Relaxed surfaces of GaSbMgSe (Pmm2)

Miller indices refer to the conventional cell with roughly a = 4.3 Å, b = 12.8 Å, c = 6.1 Å. A slab's termination, or an adsorbate's site, needn't be the most stable one. Unless it was free, the lattice is the bulk crystal's, which may come from another functional.

A (010) slab (3 Ga, 3 Mg, 3 Sb and 3 Se atoms), relaxed in r2SCAN+rVV10 with the first 4 atoms held:
12
Lattice="4.267 0 0 0 6.0522 0 0 0 25.0033" pbc="T T F"
Se 2.133 4.254 11.311
Mg 0 5.725 11.283
Sb 0 1.478 13.394
Ga 2.133 2.985 13.519
Se 2.133 4.122 7.097
Mg 0 5.326 7.572
Se 0 1.21 9.201
Mg 2.133 2.676 9.195
Sb 2.133 4.64 15.577
Ga 0 0.158 15.692
Ga 2.133 2.654 17.294
Sb 0 1.362 18.082

A (010) slab (6 Ga, 6 Mg, 6 Sb and 6 Se atoms), relaxed in r2SCAN+rVV10:
24
Lattice="4.267 0 0 0 12.1044 0 0 0 27.0854" pbc="T T F"
Se 0 7.246 7.013
Mg 2.133 8.253 7.761
Mg 0 5.67 9.038
Se 2.133 4.293 9.189
Se 2.133 10.371 9.239
Mg 0 11.64 9.697
Ga 2.133 3.205 11.334
Sb 0 7.536 11.254
Sb 0 1.681 11.355
Ga 2.133 9.035 11.544
Ga 0 0.214 13.531
Sb 2.133 4.704 13.535
Ga 0 6.266 13.555
Sb 2.133 10.757 13.551
Ga 2.133 2.983 15.542
Sb 0 7.733 15.73
Sb 0 1.484 15.831
Ga 2.133 9.257 15.752
Mg 0 5.588 17.388
Se 2.133 4.319 17.846
Se 2.133 10.345 17.896
Mg 0 11.722 18.047
Mg 2.133 2.201 19.325
Se 0 1.194 20.072

A (132) slab (15 Ga, 15 Mg, 15 Sb and 15 Se atoms), relaxed in r2SCAN+rVV10 with the first 12 atoms held:
60
Lattice="10.4622 0 0 -0.0206 14.7578 0 0 0 23.2122" pbc="T T F"
Mg 6.76 6.29 11.444
Mg 3.291 8.665 11.43
Se 7.681 3.842 11.526
Mg 10.273 3.884 11.511
Se 4.184 6.262 11.492
Se 0.7 8.672 11.474
Sb 7.816 10.99 11.628
Ga 3.467 1.213 11.658
Sb 0.855 1.319 11.726
Ga 10.428 11.101 11.687
Sb 4.388 13.489 11.754
Ga 7.027 13.473 11.782
Sb 0.818 1.12 7.147
Sb 7.681 3.47 7.055
Se 0.536 8.548 7.124
Sb 4.225 13.348 7.108
Se 4.088 6.295 7.195
Se 7.555 11.198 7.211
Mg 2.977 8.477 7.642
Mg 10.014 10.775 7.648
Mg 6.522 5.911 7.677
Ga 10.137 3.373 7.827
Ga 3.305 0.901 7.911
Ga 6.682 13.328 7.944
Mg 3.289 5.142 9.31
Se 7.639 7.47 9.34
Mg 10.211 7.489 9.296
Mg 6.746 9.877 9.277
Ga 6.99 2.53 9.419
Se 0.675 5.047 9.368
Se 4.164 9.953 9.358
Ga 0.157 0.058 9.527
Sb 0.86 12.294 9.505
Ga 3.475 12.39 9.499
Sb 4.36 2.572 9.573
Sb 7.961 0.062 9.676
Se 7.769 7.469 13.543
Se 4.249 2.579 13.633
Mg 3.315 5.014 13.598
Se 0.743 5.065 13.581
Mg 6.837 2.648 13.73
Mg 10.378 7.511 13.72
Sb 4.378 9.833 13.699
Ga 10.428 14.721 13.84
Sb 7.829 0.037 13.921
Ga 7.008 9.868 13.871
Sb 0.941 12.25 13.881
Ga 3.595 12.321 14.063
Mg 10.101 3.429 15.189
Mg 6.659 6.019 15.289
Mg 3.229 0.965 15.354
Ga 3.139 8.296 15.358
Ga 10.241 10.619 15.56
Ga 6.698 13.079 15.564
Se 0.743 1.24 15.817
Se 7.707 3.828 15.809
Se 4.175 6.135 15.756
Sb 0.752 8.35 16.315
Sb 7.723 10.744 16.265
Sb 4.251 13.378 16.377

A (100) slab (9 Ga, 9 Mg, 9 Sb and 9 Se atoms), relaxed in r2SCAN+rVV10 with the first 12 atoms held:
36
Lattice="6.0522 0 0 0 12.7654 0 0 0 24.9874" pbc="T T F"
Ga 0.114 0 11.427
Sb 1.478 2.225 11.427
Mg 5.725 4.335 11.427
Se 1.217 6.383 11.427
Mg 5.725 8.43 11.427
Sb 1.478 10.541 11.427
Sb 4.613 0 13.56
Ga 2.985 2.099 13.56
Se 4.254 4.307 13.56
Mg 2.661 6.383 13.56
Se 4.254 8.458 13.56
Ga 2.985 10.666 13.56
Sb 1.739 2.181 6.845
Sb 1.739 10.584 6.845
Se 1.234 6.383 7.181
Ga 0.553 0 7.566
Mg 0.091 4.223 7.656
Mg 0.091 8.543 7.656
Ga 2.916 2.092 9.186
Mg 2.673 6.383 9.229
Ga 2.916 10.673 9.186
Sb 4.59 0 9.303
Se 4.223 4.277 9.353
Se 4.223 8.489 9.353
Sb 1.435 2.2 15.708
Mg 5.716 4.328 15.695
Se 1.198 6.383 15.695
Mg 5.716 8.437 15.695
Sb 1.435 10.566 15.708
Ga 0.019 0 15.764
Ga 3.383 2.044 17.373
Mg 3.083 6.383 17.357
Ga 3.383 10.721 17.373
Se 4.356 4.229 17.888
Se 4.356 8.536 17.888
Sb 4.829 0 18.183

A (011) slab (12 Ga, 12 Mg, 12 Sb and 12 Se atoms), relaxed in r2SCAN+rVV10 with the first 20 atoms held:
48
Lattice="8.534 0 0 0 14.1275 0 0 0 25.2574" pbc="T T F"
Mg 2.133 6.907 10.737
Mg 6.4 6.907 10.737
Ga 0 0.049 11.17
Ga 4.267 0.049 11.17
Se 2.133 9.465 11.287
Se 6.4 9.465 11.287
Sb 0 2.644 11.45
Sb 4.267 2.644 11.45
Mg 0 10.07 12.629
Mg 4.267 10.07 12.629
Ga 2.133 3.175 12.865
Ga 6.4 3.175 12.865
Se 2.133 5.714 13.066
Se 6.4 5.714 13.066
Sb 0 12.75 13.356
Sb 4.267 12.75 13.356
Mg 0 6.37 14.383
Mg 4.267 6.37 14.383
Ga 2.133 13.509 14.664
Ga 6.4 13.509 14.664
Sb 0.278 10.608 7.233
Se 6.341 3.421 7.539
Sb 4.557 10.089 7.476
Se 2.033 3.31 7.674
Ga 6.544 11.569 8.076
Ga 2.996 1.29 8.391
Ga 5.46 1.431 8.379
Mg 7.082 8.85 8.577
Mg 4.198 4.24 8.756
Ga 2.372 10.785 8.828
Mg 8.421 4.034 8.91
Se 8.465 6.597 9.332
Se 4.269 6.606 9.438
Sb 2.137 13.38 9.794
Sb 6.423 13.582 9.773
Se 0.012 8.895 14.968
Se 4.301 8.965 15.015
Sb 2.153 1.916 15.24
Sb 6.39 2.06 15.312
Mg 6.471 10.116 15.647
Mg 2.109 10.051 15.694
Ga 0.082 3.172 16.175
Ga 4.194 3.217 16.177
Mg 4.27 12.678 16.504
Se 1.917 12.261 16.888
Se 6.627 12.292 16.902
Sb 0.669 5.443 17.094
Sb 3.565 5.476 17.1
